Relaxed structures: amorphous Si76Y13Sr11 oxide

A learned potential made each cell by melting and quenching, and DFT then relaxed it at 0 K.

A cell of the glass, with its volume free (O64Si27Sr4Y4), relaxed in r2SCAN+rVV10:
99
Lattice="11.421 0 0 0 11.421 0 0 0 11.421" pbc="T T T"
Si 0.26 9.858 0.002
O 6.164 4.392 0.23
O 10.119 10.228 0.231
Si 6.894 5.821 0.317
O 1.077 11.26 0.251
O 5.789 6.984 0.472
Sr 0.786 6.196 0.667
Si 5.08 3.348 0.778
O 7.697 10.559 0.943
O 0.687 8.764 1.1
Si 9.671 3.162 1.254
O 10.69 4.393 1.297
O 5.934 2.127 1.499
O 8.903 8.277 1.487
Si 9.14 9.873 1.465
Sr 4.917 11.066 1.478
O 7.855 5.894 1.627
O 4.382 8.892 1.659
O 10.441 1.872 1.907
O 4.076 3.905 1.919
Si 5.235 7.616 1.9
Sr 1.242 3.009 2.055
O 8.261 3.246 2.169
Si 8.066 7.276 2.445
O 1.978 5.302 2.577
Si 7.002 2.387 2.748
O 4.481 6.409 2.701
O 6.616 7.903 2.794
O 9.824 10.368 2.834
O 2.701 10.931 2.824
Si 3.522 5.14 2.873
Y 0.846 9.862 3.087
O 7.561 1.056 3.431
O 8.987 7.068 3.738
Y 9.737 0.962 3.758
O 4.925 0.427 3.899
O 6.139 3.191 3.915
Si 3.363 0.265 4.083
O 2.504 1.695 4.164
O 0.342 0.238 4.356
O 3.788 4.522 4.399
O 0.182 2.801 4.488
O 10.554 5.101 4.535
O 1.516 8.89 4.816
Si 1.098 1.511 5.018
Si 5.016 3.63 4.994
Si 9.464 6.192 4.983
Si 11.374 4.094 5.525
O 3.02 10.977 5.569
Sr 6.497 0.732 5.747
O 8.16 5.53 5.666
O 9.201 1.149 5.934
O 5.701 4.745 6.017
O 10.182 7.168 6.038
Si 2.329 9.525 6.019
O 4.41 2.597 6.08
O 1.271 4.681 6.185
O 7.658 3.044 6.487
O 1.272 1.632 6.573
O 10.272 3.578 6.607
Si 7.216 4.608 6.572
O 3.505 8.567 6.6
Si 9.169 2.429 6.89
Y 3.21 4.718 7.063
O 1.425 9.916 7.348
Y 3.075 1.21 7.619
Si 10.313 7.48 7.598
O 4.994 0.139 7.802
O 9.572 8.925 7.828
O 7.161 10.207 7.838
O 4.077 6.418 7.973
O 0.423 7.593 8.048
O 7.293 4.994 8.129
Si 3.877 7.99 8.096
O 7.387 7.582 8.288
O 9.142 2.253 8.487
O 9.61 6.327 8.521
Si 8.098 9.028 8.465
Si 1.224 8.9 8.61
Si 5.699 10.421 8.645
O 2.953 3.256 8.725
O 5.051 8.952 8.685
Si 8.021 6.21 8.881
O 2.639 8.34 9.115
O 2.17 0.424 9.353
O 11.012 1.151 9.937
O 0.391 9.444 9.869
Si 9.504 1.727 9.965
O 8.172 9.336 10.053
O 8.414 0.564 10.222
O 6.062 10.845 10.225
Si 1.125 0.928 10.428
Si 2.773 3.424 10.355
O 7.834 6.034 10.452
Si 7.63 10.707 10.727
O 2.354 4.838 10.903
O 1.652 2.359 11.026
O 4.184 2.771 10.995
O 9.261 2.842 11.107

A cell of the glass, with its volume free (O65Si26Sr4Y6), relaxed in r2SCAN+rVV10:
101
Lattice="11.3227 0 0 0 11.3227 0 0 0 11.3227" pbc="T T T"
O 1.774 5.597 0.004
O 5.279 8.478 0.129
O 7.088 10.115 0.214
Si 2.861 6.732 0.353
Si 4.632 4.525 0.453
O 9.732 9.551 0.508
Si 10.094 3.366 0.559
O 3.071 10.256 0.616
Si 8.586 10.65 0.626
O 4.242 6.032 0.901
O 11.212 7.378 0.875
O 9.973 4.896 1.04
O 3.454 3.544 1.12
O 6.025 4.053 1.159
Si 6.293 9.088 1.223
O 4.64 1.231 1.484
O 2.437 7.755 1.519
Si 10.76 8.772 1.465
Si 2.312 9.383 1.688
O 10.416 2.421 1.885
O 0.714 9.687 1.878
O 7.343 8.169 2.039
Si 3.805 2.336 2.197
O 5.375 10.009 2.183
O 8.377 10.998 2.196
O 7.244 1.99 2.41
Si 6.342 3.309 2.566
O 2.391 1.987 2.834
Sr 11.207 5.777 2.897
O 9.971 8.395 2.857
Si 7.849 0.753 3.291
O 4.894 2.968 3.324
Si 8.438 8.044 3.283
O 2.918 9.483 3.254
Si 10.326 2.319 3.492
Si 4.436 10.097 3.525
O 7.1 4.268 3.579
O 8.588 6.43 3.612
O 1.59 4.348 3.928
O 9.23 1.264 3.984
Si 1.819 2.784 4.139
O 9.904 3.802 4.089
O 4.159 0.14 4.243
O 0.365 1.961 4.318
O 6.85 0.247 4.431
Si 7.494 5.55 4.439
O 5.249 9.031 4.483
O 6.161 6.437 4.634
O 8.046 8.817 4.591
O 3.579 7.078 5.121
Si 5.082 7.553 5.164
O 2.741 2.477 5.433
Y 1.718 8.628 5.529
Y 5.014 1.533 5.583
Si 9.619 4.023 5.696
O 8.265 4.928 5.757
Y 7.051 9.973 5.998
O 11.139 9.759 6.118
Sr 3.015 4.921 6.241
O 1.187 6.692 6.239
O 10.942 4.666 6.326
O 9.564 2.584 6.456
O 6.973 2.077 6.574
O 5.754 8.003 6.621
O 8.791 0.053 6.665
Sr 0.639 1.366 6.884
O 3.056 9.246 6.972
O 5.238 10.911 6.966
Si 8.398 1.607 7.092
O 10.073 6.944 7.104
Si 0.063 6.011 7.179
Si 10.068 10.284 7.238
O 5.312 5.465 7.322
O 4.481 2.453 7.562
O 8.884 9.133 7.657
Si 3.908 10.358 7.708
O 2.907 0.35 7.838
Si 6.013 6.822 7.75
O 7.618 6.761 7.912
Si 9.023 7.55 8.176
O 1.996 2.837 8.312
O 10.789 11.198 8.291
Si 3.282 1.848 8.429
O 0.571 5.584 8.632
O 8.499 1.921 8.694
Sr 6.192 3.587 8.666
O 5.47 7.433 9.133
O 4.348 9.825 9.266
O 9.505 7.307 9.659
O 3.504 1.666 10.026
Si 4.521 8.346 10.021
O 4.437 4.344 10.209
O 6.527 1.52 10.332
Si 8.118 1.685 10.278
O 3.126 7.603 10.307
Y 2.105 3.577 10.403
Y 10.909 5.989 10.606
O 0.015 3.363 10.846
O 8.966 0.469 10.913
Y 4.759 0.184 11.059
O 8.705 2.981 11.089

A cell of the glass, with its volume free (O64Si27Sr4Y4), relaxed in r2SCAN+rVV10:
99
Lattice="11.1401 0 0 0 11.1401 0 0 0 11.1401" pbc="T T T"
O 0.325 6.811 0.03
Si 1.824 7.259 0.223
Y 5.217 3.797 0.344
Si 8.463 9.163 0.362
Si 2.046 1.837 0.697
O 2.072 8.731 0.909
O 2.825 6.23 1.047
Si 5.693 9.402 1.229
O 9.824 9.505 1.169
O 4.874 8.008 1.313
O 9.85 0.976 1.442
O 5.423 2.082 1.54
O 7.271 9.102 1.484
O 1.31 2.999 1.61
O 3.03 0.984 1.668
Si 4.13 6.693 1.862
O 5.238 5.457 2.018
O 5.14 10.613 2.104
Si 10.278 10.753 2.151
Si 4.552 0.981 2.293
Si 1.605 9.15 2.416
O 0.723 10.49 2.385
Sr 9.161 3.026 2.492
O 7.572 6.552 2.779
O 0.773 7.85 2.92
Si 1.462 3.617 3.102
O 1.379 5.226 3.063
Si 6.464 5.404 3.148
O 10.07 5.968 3.189
O 7.067 3.96 3.283
O 3.644 6.922 3.381
O 2.83 9.394 3.461
Si 0.461 6.435 3.602
O 9.63 10.784 3.629
O 2.855 3.171 3.73
Si 8.82 6.779 3.808
O 4.565 1.269 3.909
O 0.184 3.078 3.935
O 9.205 8.295 4.121
O 5.354 8.766 4.076
Si 3.774 8.318 4.237
O 5.844 5.95 4.592
Si 3.715 2.319 4.828
Si 9.145 9.784 4.781
O 9.131 2.52 4.99
O 7.569 10.114 5
O 8.353 6.107 5.232
O 0.503 6.646 5.191
Si 6.239 9.283 5.327
Si 10.579 2.999 5.427
O 4.598 3.403 5.616
O 3.416 7.856 5.711
O 2.788 1.395 5.797
Sr 7.02 3.127 5.771
Si 6.881 6.386 5.844
O 10.561 4.458 6.132
Y 3.965 5.573 6.058
O 10.009 9.919 6.121
O 5.244 10.237 6.126
O 2.042 4.783 6.167
O 6.688 7.958 6.199
O 0.309 2.049 6.394
Si 0.637 5.527 6.416
Si 1.641 1.328 6.932
O 6.411 5.436 7.008
O 1.127 10.933 7.213
O 5.796 1.325 7.378
Si 10.714 10.322 7.564
Si 5.233 10.887 7.59
O 0.506 6.299 7.797
Sr 2.441 8.775 7.795
O 4.086 6.592 7.994
O 2.232 2.104 8.263
O 3.871 10.698 8.322
O 9.907 0.298 8.357
O 11.02 8.981 8.41
O 6.533 10.225 8.418
O 7.396 3.13 8.461
Si 6.093 2.201 8.71
O 4.751 3.068 9.058
O 2.656 4.612 9.091
O 8.796 5.403 9.055
Si 3.08 3.059 9.217
Sr 6.621 6.655 9.261
Y 10.35 7.027 9.343
Si 3.49 6.006 9.357
Si 8.282 4.002 9.665
O 2.538 7.254 9.877
Si 6.668 10.743 9.944
O 6.355 1.208 9.97
Y 10.108 1.052 10.339
O 9.371 3.034 10.327
O 4.683 5.7 10.391
O 8.5 7.964 10.453
O 8.152 10.571 10.614
O 7.105 4.334 10.743
O 3.069 2.713 10.826
O 5.629 9.845 10.796
O 1.03 1.069 10.908

A cell of the glass, with its volume free (O66Si27Sr3Y6), relaxed in r2SCAN+rVV10:
102
Lattice="11.2769 0 0 0 11.2769 0 0 0 11.2769" pbc="T T T"
Si 9.307 11.056 0.342
O 9.906 7.686 0.525
Si 0.945 10.838 0.587
O 7.996 0.687 0.751
O 5.189 0.876 0.778
O 8.427 3.147 0.77
O 2.165 6.092 0.829
O 11.13 4.898 0.902
O 5.293 6.855 0.868
O 1.146 9.212 0.936
O 10.711 11.065 1.186
O 8.476 9.744 1.328
O 1.175 2.698 1.416
Y 6.273 10.422 1.488
O 2.145 0.207 1.56
Si 9.266 8.421 1.806
Si 0.333 3.825 2.082
Si 8.632 3.48 2.318
Si 5.019 7.142 2.411
O 7.997 4.944 2.495
Si 2.136 6.095 2.458
Si 0.807 8.812 2.481
O 8.243 7.519 2.632
O 5.133 8.767 2.732
O 10.189 3.481 2.828
O 10.491 8.787 2.806
O 3.618 6.454 2.954
O 1.193 7.322 2.965
O 1.318 4.808 3.052
Si 2.151 0.045 3.174
O 7.776 2.41 3.165
Si 7.66 6.214 3.415
O 6.05 6.441 3.506
O 1.622 9.809 3.462
O 6.568 11.25 3.514
O 3.614 0.177 3.91
O 1.138 1.086 3.866
Si 6.801 1.495 4.028
O 5.324 2.195 4.249
O 8.268 6.075 4.877
Sr 10.618 6.721 4.873
Y 5.157 9.557 4.869
O 10.01 1.053 5.003
Si 4.29 1.213 5.047
Si 0.329 0.946 5.247
O 7.518 1.618 5.537
O 3.161 1.899 5.894
O 10.323 8.761 5.875
O 5.205 0.262 5.984
Si 9.081 1.896 6.034
O 0.765 10.872 6.02
O 9.463 3.472 6.063
O 6.62 8.568 6.1
O 3.743 8.653 6.168
O 0.652 2.15 6.277
Sr 6.612 5.933 6.557
Si 0.106 9.542 6.705
O 2.398 4.151 6.845
Si 2.123 2.595 6.943
O 11.088 5.559 6.909
O 1.312 8.562 7.197
Si 10.089 4.367 7.324
O 8.993 1.267 7.52
Si 2.904 8.633 7.534
Y 6.657 1.098 7.64
Si 6.776 8.911 7.662
O 5.81 3.108 7.88
O 8.64 5.056 7.896
O 8.205 9.631 7.923
O 10.746 10.209 8.125
O 5.837 10.191 8.168
Y 1.775 5.532 8.252
O 2.002 1.939 8.407
O 10.807 3.479 8.443
O 3.163 7.358 8.511
O 6.426 7.591 8.506
O 3.228 9.949 8.462
Y 11.121 1.325 8.754
Si 9.493 9.457 8.861
O 4.173 5.087 8.986
Si 5.318 3.992 9.137
O 9.773 7.887 9.092
Si 4.58 10.283 9.262
Si 8.184 4.731 9.441
O 4.579 0.635 9.502
O 6.57 5.028 9.58
O 8.406 3.182 9.655
O 6.97 1.333 9.985
Y 4.915 7.016 10.019
O 1.745 4.392 10.159
O 0.297 6.463 10.168
O 9.247 10.085 10.299
O 1.091 0.178 10.415
O 4.983 3.005 10.438
O 8.959 5.751 10.409
Si 10.025 6.952 10.378
O 4.97 9.383 10.532
O 9.731 1.199 10.554
Si 5.475 1.453 10.615
Si 8.339 2.028 10.859
Sr 2.526 2.189 10.868
Si 1.024 5.371 11.172
